Relaxed crystal structures

CuV3O8 (P-1), relaxed in r2SCAN:
{"group": "P-1", "cell": {"a": 4.88, "b": 5.186, "c": 6.547, "alpha": 82.51, "beta": 88.49, "gamma": 66.7}, "sites": [["Cu", "1a", 0, 0, 0], ["V", "1b", 0, 0, 0.5], ["V", "2i", 0.3659, 0.3225, 0.7257], ["O", "2i", 0.2161, 0.2368, 0.9389], ["O", "2i", 0.2324, 0.2127, 0.5361], ["O", "2i", 0.2356, 0.8515, 0.2595], ["O", "2i", 0.2533, 0.6916, 0.6776]]}

V2HF3 (Amm2), relaxed in r2SCAN:
{"group": "Amm2", "cell": {"a": 2.988, "b": 6.989, "c": 6.475}, "sites": [["V", "2a", 0, 0, 0], ["V", "2b", 0.5, 0, 0.4571], ["H", "2a", 0, 0, 0.2842], ["F", "2a", 0, 0, 0.6794], ["F", "4e", 0.5, 0.2958, 0.4758]]}

MnAl2VSe5 (P3m1), relaxed in r2SCAN:
{"group": "P3m1", "cell": {"a": 3.845, "c": 16.283}, "sites": [["Mn", "1b", "1/3", "2/3", 0.602], ["V", "1c", "2/3", "1/3", 0.4117], ["Al", "1c", "2/3", "1/3", 0.8308], ["Al", "1b", "1/3", "2/3", 0.1858], ["Se", "1a", 0, 0, 0.5059], ["Se", "1c", "2/3", "1/3", 0.6898], ["Se", "1b", "1/3", "2/3", 0.3277], ["Se", "1b", "1/3", "2/3", 0.8965], ["Se", "1c", "2/3", "1/3", 0.1201]]}

MgMnVO3 (P3m1), relaxed in r2SCAN:
{"group": "P3m1", "cell": {"a": 3.025, "c": 7.537}, "sites": [["Mg", "1a", 0, 0, 0], ["V", "1c", "2/3", "1/3", 0.3288], ["Mn", "1b", "1/3", "2/3", 0.6657], ["O", "1b", "1/3", "2/3", 0.1579], ["O", "1a", 0, 0, 0.4931], ["O", "1c", "2/3", "1/3", 0.8447]]}

MnAl2VSe5 (Cm), relaxed in r2SCAN:
{"group": "Cm", "cell": {"a": 6.621, "b": 3.865, "c": 16.453, "beta": 97.76}, "sites": [["Mn", "2a", 0, 0, 0], ["Al", "2a", 0.1268, 0, 0.4172], ["Al", "2a", 0.2501, 0, 0.7715], ["V", "2a", 0.3847, 0, 0.1914], ["Se", "2a", 0.0771, 0, 0.2754], ["Se", "2a", 0.3047, 0, 0.9123], ["Se", "2a", 0.4832, 0, 0.4829], ["Se", "2a", 0.6913, 0, 0.0977], ["Se", "2a", 0.8938, 0, 0.7058]]}

MnAl2VSe5 (Pm), relaxed in r2SCAN:
{"group": "Pm", "cell": {"a": 6.662, "b": 3.837, "c": 16.405, "beta": 97.77}, "sites": [["V", "1a", 0.636, 0, 0.409], ["V", "1a", 0.6979, 0, 0.5949], ["Mn", "1b", 0.1321, 0.5, 0.4058], ["Mn", "1b", 0.1962, 0.5, 0.5981], ["Al", "1a", 0.2266, 0, 0.1798], ["Al", "1a", 0.4412, 0, 0.8241], ["Al", "1b", 0.7219, 0.5, 0.1795], ["Al", "1b", 0.9367, 0.5, 0.8243], ["Se", "1a", 0.9946, 0, 0.502], ["Se", "1b", 0.5003, 0.5, 0.5019], ["Se", "1a", 0.2779, 0, 0.3214], ["Se", "1a", 0.3982, 0, 0.6826], ["Se", "1b", 0.7674, 0.5, 0.3215], ["Se", "1b", 0.8877, 0.5, 0.6824], ["Se", "1a", 0.5356, 0, 0.1126], ["Se", "1a", 0.795, 0, 0.8913], ["Se", "1b", 0.0353, 0.5, 0.1148], ["Se", "1b", 0.2932, 0.5, 0.8891]]}

MnAl2VS5 (P2/m), relaxed in r2SCAN:
{"group": "P2/m", "cell": {"a": 6.279, "b": 3.678, "c": 15.449, "beta": 89.81}, "sites": [["V", "2m", 0.3397, 0, 0.5945], ["Mn", "2n", 0.8392, 0.5, 0.5969], ["Al", "2m", 0.6646, 0, 0.8238], ["Al", "2n", 0.169, 0.5, 0.823], ["S", "1c", 0, 0, 0.5], ["S", "1h", 0.5, 0.5, 0.5], ["S", "2m", 0.6683, 0, 0.6837], ["S", "2n", 0.18, 0.5, 0.6822], ["S", "2m", 0.3303, 0, 0.887], ["S", "2n", 0.8329, 0.5, 0.8853]]}

MnAl2VS5 (Pm), relaxed in r2SCAN:
{"group": "Pm", "cell": {"a": 6.318, "b": 3.637, "c": 15.621, "beta": 97.73}, "sites": [["V", "1a", 0.636, 0, 0.4075], ["V", "1a", 0.6984, 0, 0.5951], ["Mn", "1b", 0.1317, 0.5, 0.4041], ["Mn", "1b", 0.1964, 0.5, 0.5985], ["Al", "1a", 0.2265, 0, 0.1786], ["Al", "1a", 0.4413, 0, 0.824], ["Al", "1b", 0.7218, 0.5, 0.1782], ["Al", "1b", 0.9368, 0.5, 0.8244], ["S", "1a", 0.993, 0, 0.5013], ["S", "1b", 0.5009, 0.5, 0.5013], ["S", "1a", 0.2781, 0, 0.3186], ["S", "1a", 0.3998, 0, 0.684], ["S", "1b", 0.7661, 0.5, 0.3186], ["S", "1b", 0.8877, 0.5, 0.684], ["S", "1a", 0.5363, 0, 0.1142], ["S", "1a", 0.794, 0, 0.8884], ["S", "1b", 0.0361, 0.5, 0.1165], ["S", "1b", 0.2922, 0.5, 0.8861]]}

MnAl2VTeSe4 (Pm), relaxed in r2SCAN:
{"group": "Pm", "cell": {"a": 6.776, "b": 3.902, "c": 16.636, "beta": 97.79}, "sites": [["V", "1a", 0.633, 0, 0.399], ["V", "1a", 0.7014, 0, 0.6047], ["Mn", "1b", 0.127, 0.5, 0.3944], ["Mn", "1b", 0.1986, 0.5, 0.6094], ["Al", "1a", 0.2243, 0, 0.1745], ["Al", "1a", 0.4421, 0, 0.8293], ["Al", "1b", 0.72, 0.5, 0.1742], ["Al", "1b", 0.938, 0.5, 0.8296], ["Te", "1a", 0.9967, 0, 0.5019], ["Te", "1b", 0.4979, 0.5, 0.5019], ["Se", "1a", 0.2756, 0, 0.3145], ["Se", "1a", 0.4002, 0, 0.6892], ["Se", "1b", 0.7642, 0.5, 0.3145], ["Se", "1b", 0.8889, 0.5, 0.6893], ["Se", "1a", 0.5343, 0, 0.1101], ["Se", "1a", 0.795, 0, 0.8936], ["Se", "1b", 0.0343, 0.5, 0.1122], ["Se", "1b", 0.2935, 0.5, 0.8916]]}

KFeCrV2O8(OH) (P21/m), relaxed in r2SCAN:
{"group": "P2_1/m", "cell": {"a": 8.711, "b": 5.745, "c": 7.748, "beta": 80.51}, "sites": [["K", "2e", 0.6981, 0.75, 0.413], ["Cr", "2a", 0, 0, 0], ["Fe", "2e", 0.2822, 0.25, 0.1193], ["V", "2e", 0.1585, 0.75, 0.3235], ["V", "2e", 0.3418, 0.75, 0.8653], ["O", "2e", 0.0352, 0.25, 0.1586], ["O", "2e", 0.0206, 0.75, 0.1718], ["O", "4f", 0.2297, 0.0043, 0.9311], ["O", "4f", 0.2687, 0.998, 0.2875], ["O", "2e", 0.4976, 0.25, 0.0376], ["O", "2e", 0.0635, 0.75, 0.525], ["O", "2e", 0.3926, 0.75, 0.6535], ["H", "2e", 0.9887, 0.25, 0.29]]}

K2FeCrV2O9 (P21/m), relaxed in r2SCAN:
{"group": "P2_1/m", "cell": {"a": 8.641, "b": 5.756, "c": 10.748, "beta": 82.9}, "sites": [["K", "2e", 0.7089, 0.75, 0.2567], ["K", "2e", 0.9811, 0.25, 0.369], ["Fe", "2a", 0, 0, 0], ["Cr", "2e", 0.2562, 0.25, 0.1064], ["V", "2e", 0.1338, 0.75, 0.2494], ["V", "2e", 0.3333, 0.75, 0.904], ["O", "2e", 0.0269, 0.25, 0.112], ["O", "2e", 1.0055, 0.75, 0.134], ["O", "4f", 0.2395, 0.0039, 0.9718], ["O", "4f", 0.2398, 1.0027, 0.2335], ["O", "2e", 0.4789, 0.25, 0.0744], ["O", "2e", 1.0143, 0.75, 0.3847], ["O", "2e", 0.3138, 0.75, 0.753]]}

CsAgFeCrV2O9 (P21/m), relaxed in r2SCAN:
{"group": "P2_1/m", "cell": {"a": 8.74, "b": 5.717, "c": 9.366, "beta": 88.05}, "sites": [["Cs", "2e", 0.7061, 0.75, 0.4197], ["Ag", "2e", 0.9648, 0.25, 0.3453], ["Fe", "2a", 0, 0, 0], ["Cr", "2e", 0.2747, 0.25, 0.1103], ["V", "2e", 0.1769, 0.75, 0.2753], ["V", "2e", 0.3287, 0.75, 0.8919], ["O", "2e", 0.047, 0.25, 0.1306], ["O", "2e", 0.03, 0.75, 0.1498], ["O", "4f", 0.2319, 0.0016, 0.9627], ["O", "4f", 0.2835, 0.9999, 0.2552], ["O", "2e", 0.4881, 0.25, 0.0638], ["O", "2e", 0.0881, 0.75, 0.4372], ["O", "2e", 0.3139, 0.75, 0.7163]]}

CsAgFeCrV2O9 (P21/m), relaxed in r2SCAN+U:
{"group": "P2_1/m", "cell": {"a": 8.765, "b": 5.74, "c": 9.35, "beta": 88.17}, "sites": [["Cs", "2e", 0.7062, 0.75, 0.4177], ["Ag", "2e", 0.9653, 0.25, 0.3463], ["Fe", "2a", 0, 0, 0], ["Cr", "2e", 0.2753, 0.25, 0.1101], ["V", "2e", 0.1785, 0.75, 0.2752], ["V", "2e", 0.3284, 0.75, 0.8919], ["O", "2e", 0.0489, 0.25, 0.1321], ["O", "2e", 0.0313, 0.75, 0.1486], ["O", "4f", 0.232, 0.0013, 0.9621], ["O", "4f", 0.2849, 0.9985, 0.2558], ["O", "2e", 0.4893, 0.25, 0.0627], ["O", "2e", 0.0892, 0.75, 0.4367], ["O", "2e", 0.3145, 0.75, 0.7159]]}

CsLiFeCrV2O9 (P21/m), relaxed in r2SCAN:
{"group": "P2_1/m", "cell": {"a": 8.653, "b": 5.755, "c": 8.895, "beta": 86.55}, "sites": [["Cs", "2e", 0.6993, 0.75, 0.4193], ["Li", "2e", 0.9241, 0.25, 0.3309], ["Fe", "2a", 0, 0, 0], ["Cr", "2e", 0.2653, 0.25, 0.1271], ["V", "2e", 0.1608, 0.75, 0.2959], ["V", "2e", 0.3268, 0.75, 0.8904], ["O", "2e", 0.0354, 0.25, 0.141], ["O", "2e", 0.0174, 0.75, 0.1612], ["O", "4f", 0.2349, 0.0008, 0.9704], ["O", "4f", 0.2694, 1, 0.2767], ["O", "2e", 0.4847, 0.25, 0.0836], ["O", "2e", 0.0665, 0.75, 0.4639], ["O", "2e", 0.2944, 0.75, 0.708]]}

CsLiFeCrV2O9 (P21/m), relaxed in r2SCAN:
{"group": "P2_1/m", "cell": {"a": 8.534, "b": 5.808, "c": 8.841, "beta": 87.98}, "sites": [["Cs", "2e", 0.6758, 0.75, 0.396], ["Li", "2e", 0.9343, 0.25, 0.3353], ["Cr", "2a", 0, 0, 0], ["Fe", "2e", 0.2701, 0.25, 0.1437], ["V", "2e", 0.1582, 0.75, 0.2998], ["V", "2e", 0.3187, 0.75, 0.8909], ["O", "2e", 0.0373, 0.25, 0.1407], ["O", "2e", 0.0212, 0.75, 0.1515], ["O", "4f", 0.2311, -0.0019, 0.9712], ["O", "4f", 0.271, 0.9958, 0.2915], ["O", "2e", 0.4881, 0.25, 0.0829], ["O", "2e", 0.0482, 0.75, 0.4575], ["O", "2e", 0.2853, 0.75, 0.706]]}

CsLiFeCrV2O9 (P21/m), relaxed in r2SCAN:
{"group": "P2_1/m", "cell": {"a": 7.632, "b": 6.049, "c": 9.9, "beta": 79.37}, "sites": [["Cs", "2e", 0.713, 0.75, 0.3988], ["Li", "2e", 0.6338, 0.75, 0.0544], ["Cr", "2a", 0, 0, 0], ["Fe", "2e", 0.201, 0.25, 0.2387], ["V", "2e", 0.1986, 0.75, 0.2464], ["V", "2e", 0.3594, 0.75, 0.8262], ["O", "2e", 0.0701, 0.25, 0.1009], ["O", "2e", 0.0614, 0.75, 0.1194], ["O", "4f", 0.2434, 0.9859, 0.89], ["O", "4f", 0.1521, 0.9902, 0.3421], ["O", "2e", 0.4283, 0.25, 0.1287], ["O", "2e", 0.4087, 0.75, 0.176], ["O", "2e", 0.3903, 0.75, 0.6574]]}
